Relaxed crystal structures

Cu2C6N5H4Br (Cc), relaxed in r2SCAN+rVV10:
{"group": "Cc", "cell": {"a": 19.565, "b": 3.679, "c": 11.5, "beta": 103.4}, "sites": [["Cu", "4a", 0, 0.028, 0], ["Cu", "4a", 0.0979, 0.1497, 0.8153], ["C", "4a", 0.2145, 0.0444, 0.7173], ["C", "4a", 0.2447, 0.3293, 0.9006], ["C", "4a", 0.2811, 0.0936, 0.6997], ["C", "4a", 0.3132, 0.3817, 0.8909], ["C", "4a", 0.3319, 0.2721, 0.7863], ["C", "4a", 0.3987, 0.3559, 0.7578], ["N", "4a", 0.195, 0.1685, 0.8152], ["N", "4a", 0.4056, 0.3263, 0.645], ["N", "4a", 0.4578, 0.4878, 0.829], ["N", "4a", 0.4694, 0.4434, 0.6461], ["N", "4a", 0.5019, 0.4615, 0.2566], ["H", "4a", 0.1744, 0.0945, 0.1517], ["H", "4a", 0.227, 0.4286, 0.9776], ["H", "4a", 0.2938, -0.0023, 0.6182], ["H", "4a", 0.3498, 0.5202, 0.9623], ["Br", "4a", 0.0907, 0.4701, 0.5062]]}

(NH4)2CuBr3 (Pnma), relaxed in r2SCAN+rVV10:
{"group": "Pnma", "cell": {"a": 12.814, "b": 4.305, "c": 13.496}, "sites": [["Cu", "4c", 0.2543, 0.25, 0.1981], ["Br", "4c", 0.1399, 0.25, 0.0496], ["Br", "4c", 0.44, 0.25, 0.1421], ["Br", "4c", 0.275, 0.25, 0.7832], ["N", "4c", 0.174, 0.25, 0.4796], ["N", "4c", 0.5144, 0.25, 0.6732], ["H", "8d", 0.2214, 0.0572, 0.4783], ["H", "4c", 0.132, 0.25, 0.5443], ["H", "4c", 0.1233, 0.25, 0.4208], ["H", "8d", 0.5305, 0.0589, 0.7165], ["H", "4c", 0.4371, 0.25, 0.6543], ["H", "4c", 0.5594, 0.25, 0.6101]]}

Ag3CuBr4 (P-43m), relaxed in r2SCAN+rVV10:
{"group": "P-43m", "cell": {"a": 6.043}, "sites": [["Cu", "1a", 0, 0, 0], ["Ag", "3c", 0, 0.5, 0.5], ["Br", "4e", 0.2325, 0.2325, 0.2325]]}

Ag3CuI3Br (R3m), relaxed in r2SCAN+rVV10:
{"group": "R3m", "cell": {"a": 8.925, "c": 10.855}, "sites": [["Cu", "3a", 0, 0, 0.0095], ["Br", "3a", 0, 0, 0.2376], ["Ag", "9b", 0.1609, -0.1609, 0.3374], ["I", "9b", -0.1578, 0.1578, -0.0703]]}

Ag7CuI5Br3 (R3m), relaxed in r2SCAN+rVV10:
{"group": "R3m", "cell": {"a": 8.959, "c": 21.854}, "sites": [["Cu", "3a", 0, 0, 0], ["Ag", "3a", 0, 0, 0.4957], ["Ag", "9b", -0.1684, 0.1684, 0.1651], ["Ag", "9b", 0.164, -0.164, 0.3357], ["I", "3a", 0, 0, 0.1184], ["I", "9b", 0.1573, -0.1573, -0.0399], ["I", "3a", 0, 0, 0.6242], ["Br", "9b", 0.1666, -0.1666, 0.4592]]}

Ag4CuI4Br (I-4), relaxed in r2SCAN+rVV10:
{"group": "I-4", "cell": {"a": 9.98, "c": 6.392}, "sites": [["Cu", "2a", 0, 0, 0], ["Br", "2c", 0, 0.5, 0.25], ["Ag", "8g", 0.4043, 0.2031, -0.0118], ["I", "8g", 0.1934, 0.0927, 0.2282]]}

AgCuHgI2Br2 (C2), relaxed in r2SCAN+rVV10:
{"group": "I2", "cell": {"a": 6.094, "b": 11.701, "c": 6.106, "beta": 87.62}, "sites": [["Hg", "2a", 0, 0, 0], ["Cu", "2a", 0, 0.4788, 0], ["Ag", "2b", 0.5, 0.2567, 0], ["I", "4c", 0.2513, 0.1173, 0.2943], ["Br", "4c", -0.2829, -0.1386, 0.2422]]}

Ag4CuI4Br (I-4), relaxed in r2SCAN:
{"group": "I-4", "cell": {"a": 10.084, "c": 6.432}, "sites": [["Cu", "2a", 0, 0, 0], ["Br", "2c", 0, 0.5, 0.25], ["Ag", "8g", 0.4029, 0.2016, -0.0093], ["I", "8g", 0.1919, 0.0928, 0.2298]]}

Ag4CuI4Br (P21), relaxed in r2SCAN+rVV10:
{"group": "P2_1", "cell": {"a": 7.743, "b": 7.365, "c": 11.814, "beta": 109.15}, "sites": [["Cu", "2a", 0.9262, 0, 0.2009], ["Ag", "2a", 0.5326, 0.0309, 0.4028], ["Ag", "2a", 0.1425, 0.0051, 0.596], ["Ag", "2a", 0.7463, 0.0054, 0.8049], ["Ag", "2a", 0.3253, 0.0013, 0.0047], ["I", "2a", 0.926, 0.3517, 0.2041], ["Br", "2a", 0.5217, 0.3947, 0.3979], ["I", "2a", 0.1383, 0.3865, 0.6091], ["I", "2a", 0.754, 0.3863, 0.7911], ["I", "2a", 0.3231, 0.3836, 0.9893]]}

Ag4CuI4Br (I4), relaxed in r2SCAN+rVV10:
{"group": "I4", "cell": {"a": 9.318, "c": 6.044}, "sites": [["Cu", "2a", 0, 0, 0.08], ["Br", "2a", 0, 0, 0.4938], ["Ag", "8c", 0.4098, 0.2045, 0.0132], ["I", "8c", 0.285, -0.093, 0.0083]]}
